Relaxed surfaces of BaSrTh2Rb4O8 (C2/m)

Miller indices refer to the conventional cell with roughly a = 13.1 Å, b = 7.6 Å, c = 6.9 Å, beta = 108.6°. A slab's termination, or an adsorbate's site, needn't be the most stable one. Unless it was free, the lattice is the bulk crystal's, which may come from another functional.

A (221) slab (4 Ba, 32 O, 16 Rb, 4 Sr and 8 Th atoms), relaxed in r2SCAN:
64
Lattice="7.5723 0 0 -0.1722 15.7263 0 0 0 24.6575" pbc="T T F"
Rb 7.48 7.549 8.126
O 1.545 10.046 8.136
Rb 3.611 15.363 8.135
Rb 7.385 15.433 8.089
O 1.535 2.104 8.162
Ba 3.711 3.57 8.182
Rb 3.743 7.617 8.168
O 5.687 12.98 8.292
O 5.849 2.039 8.377
Th 7.47 3.589 8.403
O 5.824 5.173 8.398
O 5.717 9.956 8.401
Sr 3.622 11.444 8.406
Th 7.398 11.454 8.358
O 1.652 5.276 8.625
O 1.614 13.147 8.661
O -0.021 11.649 10.623
O 0.033 3.814 10.668
O 3.534 3.945 10.738
O 3.367 11.763 10.806
Th 1.83 5.469 10.927
Sr 5.575 5.466 10.923
Rb 1.831 1.502 10.998
O 0.093 6.945 11.048
Rb 5.573 9.337 11.046
Rb 1.753 9.359 10.968
Th 1.705 13.337 10.986
Ba 5.486 13.369 10.956
Rb 5.604 1.528 11.057
O 3.566 7.09 11.224
O 0.047 14.873 11.186
O 3.393 14.974 11.303
O 1.984 5.586 13.355
O 1.811 13.47 13.433
O 5.331 5.686 13.471
Rb 7.518 3.305 13.601
Rb 7.376 11.222 13.612
O 5.285 13.615 13.61
Rb 3.718 3.332 13.66
Th 3.673 7.223 13.672
Ba 7.464 7.191 13.702
Rb 3.624 11.2 13.69
Th 3.548 15.091 13.731
Sr 7.375 15.094 13.734
O 2.016 0.889 13.919
O 2.01 8.796 13.851
O 5.517 1.02 13.99
O 5.398 8.911 14.035
O 3.764 7.412 15.996
O 3.726 15.284 16.032
Th 5.652 1.244 16.255
O 7.273 2.795 16.28
Sr 1.756 9.115 16.251
Th 5.552 9.105 16.299
O 7.233 10.604 16.256
O 7.126 15.386 16.259
O 7.262 7.58 16.365
Ba 1.839 1.263 16.475
O 4.014 2.729 16.495
Rb 1.766 5.197 16.522
O 3.832 10.513 16.522
Rb 1.634 12.942 16.49
Rb 5.47 13.011 16.531
Rb 5.564 5.127 16.568

A (001) slab (2 Ba, 16 O, 8 Rb, 2 Sr and 4 Th atoms), relaxed in r2SCAN:
32
Lattice="7.5105 0 0 -3.7552 6.5756 0 0 0 28.9692" pbc="T T F"
Rb 0.239 2.262 8.219
Rb -1.693 5.435 8.367
O -1.679 3.055 9.906
O 0.144 0.219 9.96
O 3.651 0.068 10.128
O 1.744 2.948 10.195
Ba 3.732 4.32 11.028
Th 5.625 1.047 11.092
Sr 0.017 4.342 11.345
Th 1.883 1.042 11.373
O 1.875 5.724 12.309
O 3.856 1.982 12.39
O -0.106 1.967 12.453
O -1.86 5.622 12.5
Rb 5.606 3.247 14.365
Rb 0.103 6.533 14.51
Rb 3.653 6.462 14.459
Rb 1.905 3.173 14.605
O 1.86 0.798 16.469
O 0.106 4.453 16.516
O 3.655 4.438 16.579
O 5.636 0.696 16.661
Sr -0.017 2.078 17.624
Th -1.883 5.378 17.596
Ba 3.778 2.1 17.941
Th 1.886 5.373 17.877
O -1.744 3.472 18.774
O 3.86 6.352 18.841
O -0.144 6.201 19.009
O 1.679 3.365 19.063
Rb 1.693 0.985 20.603
Rb -0.239 4.158 20.75

A (111) slab (3 Ba, 24 O, 12 Rb, 3 Sr and 6 Th atoms), relaxed in r2SCAN with the first 18 atoms held:
48
Lattice="7.5723 0 0 1.7762 10.0492 0 0 0 28.6315" pbc="T T F"
Rb 3.754 1.151 12.191
Rb 7.554 1.174 12.2
O 7.656 8.893 12.953
O 3.558 9.099 13.101
Th 1.801 7.432 13.266
Sr 5.587 7.432 13.266
O 7.616 5.765 13.432
O 3.517 5.971 13.579
Rb 1.844 3.641 14.333
Rb 5.643 3.664 14.341
O 7.806 1.406 15.146
O 3.595 1.547 15.24
Th 3.663 9.91 15.387
Ba 7.449 9.91 15.387
O 1.954 8.222 15.533
O 5.316 8.364 15.627
Rb 3.706 6.129 16.441
Rb 7.479 6.106 16.432
Rb 1.896 5.548 7.785
O 3.786 3.795 8.661
O 7.488 4.065 8.964
Th 5.613 2.476 9.09
O 7.285 1.003 9.279
Sr 1.824 2.335 9.251
O 3.972 0.979 9.54
Rb 7.485 8.753 10.008
Rb 3.837 8.715 10.094
O 5.838 6.539 10.941
O 1.654 6.651 10.949
Ba 3.725 4.994 11.085
Th 7.502 4.999 11.113
O 5.774 3.268 11.231
O 1.583 3.413 11.424
O 5.504 3.982 17.265
O 2.002 3.791 17.373
Th 3.714 2.296 17.549
O 1.996 0.631 17.62
Sr 7.563 2.278 17.57
O 5.453 0.845 17.964
Rb 1.867 8.449 18.601
Rb 5.551 8.621 18.645
O 7.307 6.368 19.123
O 3.928 6.359 19.309
Th 5.621 4.893 19.386
O 3.988 3.207 19.679
Ba 1.818 4.768 19.765
O 7.186 3.365 19.878
Rb 5.67 1.377 20.716

A (221) slab (6 Ba, 48 O, 24 Rb, 6 Sr and 12 Th atoms), relaxed in r2SCAN with the first 32 atoms held:
96
Lattice="7.5723 0 0 -0.1722 15.7263 0 0 0 30.0774" pbc="T T F"
O 1.954 5.591 13.37
O 1.82 13.468 13.394
O 5.316 5.702 13.499
O 5.293 13.627 13.591
Rb 3.706 3.33 13.679
Rb 7.479 3.311 13.665
Th 3.663 7.255 13.684
Ba 7.449 7.255 13.684
Rb 3.62 11.18 13.688
Rb 7.419 11.2 13.703
Th 3.577 15.118 13.684
Sr 7.363 15.118 13.684
O 2.032 0.883 13.776
O 2.01 8.808 13.869
O 5.506 1.042 13.974
O 5.372 8.919 13.998
O 3.768 7.419 16.104
O 3.73 15.268 16.08
O 7.092 15.379 16.209
O 7.242 7.577 16.301
Ba 1.825 1.206 16.394
Th 5.611 1.206 16.394
Rb 5.568 5.13 16.398
Rb 1.795 5.15 16.413
Sr 1.739 9.069 16.394
Th 5.525 9.069 16.394
Rb 1.683 12.988 16.375
Rb 5.482 13.007 16.389
O 3.809 10.56 16.486
O 3.958 2.759 16.579
O 7.32 2.87 16.708
O 7.282 10.719 16.684
O 1.515 2.121 8.14
Rb 7.48 7.542 8.121
O 1.552 10.033 8.122
Rb 3.635 15.355 8.124
Rb 7.389 15.429 8.075
Ba 3.694 3.581 8.19
Rb 3.744 7.622 8.174
O 5.702 12.968 8.276
O 5.834 2.044 8.367
Th 7.452 3.595 8.424
O 5.808 5.179 8.412
O 5.72 9.949 8.385
Sr 3.628 11.439 8.382
Th 7.407 11.441 8.354
O 1.635 5.271 8.645
O 1.617 13.129 8.642
O -0.008 11.633 10.637
O 0.015 3.811 10.71
O 3.525 3.956 10.757
O 3.372 11.752 10.782
Sr 5.561 5.477 10.943
Ba 5.497 13.342 10.941
Rb 1.834 1.493 10.963
Rb 5.599 1.53 11.047
Th 1.814 5.471 10.951
O 0.084 6.952 11.033
Rb 5.566 9.345 11.038
Rb 1.759 9.36 10.956
Th 1.714 13.329 10.97
O 0.048 14.862 11.148
O 3.556 7.1 11.262
O 3.421 14.967 11.284
O 5.718 1.361 18.815
O 5.681 9.22 18.793
O 1.481 9.325 18.929
O 1.618 1.509 19.045
Rb 3.676 6.931 19.03
Rb 3.536 14.842 19.04
Sr 3.713 2.983 19.135
Th 7.461 2.99 19.126
Rb 7.44 6.968 19.114
Ba 3.605 10.846 19.137
Th 7.388 10.858 19.107
Rb 7.343 14.827 19.121
O 5.75 4.505 19.321
O 5.73 12.435 19.295
O 1.687 4.65 19.368
O 1.537 12.554 19.44
O 0.067 3.19 21.432
O -0.088 11.059 21.436
O 3.466 3.282 21.665
Th 1.822 4.866 21.654
O 3.44 6.417 21.711
Th 1.695 12.746 21.724
Sr 5.474 12.749 21.695
O 3.382 14.238 21.693
O 3.4 11.219 21.802
Rb 5.531 0.839 21.903
Ba 5.58 4.88 21.887
O 0.187 6.34 21.937
Rb 1.794 0.919 21.956
Rb 1.713 8.758 22.002
Rb 5.467 8.833 21.954
O -0.023 14.154 21.955
